Computed properties of Mg2Pt3As (R-3m)

This crystal was built from Mg2Ni3As (R-3m; itself a constructed crystal) by replacing Ni by Pt.

Structure relaxed by r2SCAN in our DFT code. Relaxed separately: the hybrid HSE06 (our DFT code), PBEsol (our DFT code) and the machine-learned potential SevenNet-0.

Computing times, on virtual CPUs of a shared AMD EPYC server
Method | k-points | One run
r2SCAN (our DFT code) | 10×10×10 | 62 s on 1 CPU
r2SCAN (VASP) | 10×10×10 | not given
PBEsol (our DFT code) | 10×10×10 | 38 s on 1 CPU
MS-PBEl (VASP) | 10×10×10 | not given
r2SCAN (our DFT code, second run) | 10×10×10 | 45 s on 1 CPU
HSE06 (our DFT code) | 8×8×8 | 36 s on 8 CPUs
SevenNet-0 | n/a | under 1 s on 1 CPU
One run is the wall time to compute the 6-atom cell from scratch, at fixed geometry with those k-points, plus any analysis of its bands, orbitals and charges, which differs between methods.

A machine-learned potential finds that this structure, once disturbed, distorts and gains at least 13 meV per atom. HSE06 tends to make a metal's bands too wide and its moments too large, so a GGA is often nearer to measurement. The density of states is a broadened average over interpolated bands, and can be 20% or more from the value at the Fermi level itself.

The crystal is trigonal (R-3m). Its primitive cell in POSCAR format:
Mg2Pt3As
1.0
2.7295 1.5759 3.8937
-2.7295 1.5759 3.8937
0 -3.1518 3.8937
Mg Pt As
2 3 1
Direct
0.3733 0.3733 0.3733
0.6267 0.6267 0.6267
0 0 0.5
0.5 0 0
0 0.5 0
0 0 0

Property | r2SCAN | HSE06 | PBEsol | SevenNet-0
Formation energy (eV/atom) | −0.655 | −0.761 | −0.616 | −0.617
Volume per atom (Å³) | 16.75 | 16.67 | 16.60 | 17.51
Bulk modulus (GPa) | n/a | n/a | 154 | 135
Density of states at E_F (states/eV per atom) | 0.30 | 0.29 | 0.32 | n/a
Shear modulus (GPa) | n/a | n/a | 61 | 21
Debye temperature from elasticity (K) | n/a | n/a | 297 | 177
Highest phonon at Γ (cm⁻¹) | 283 | 286 | 286 | 247

It has no band gap in r2SCAN. It has none in HSE06 either.

At 0 K, r2SCAN finds it unstable, with imaginary vibration at the zone centre (down to 51i cm⁻¹).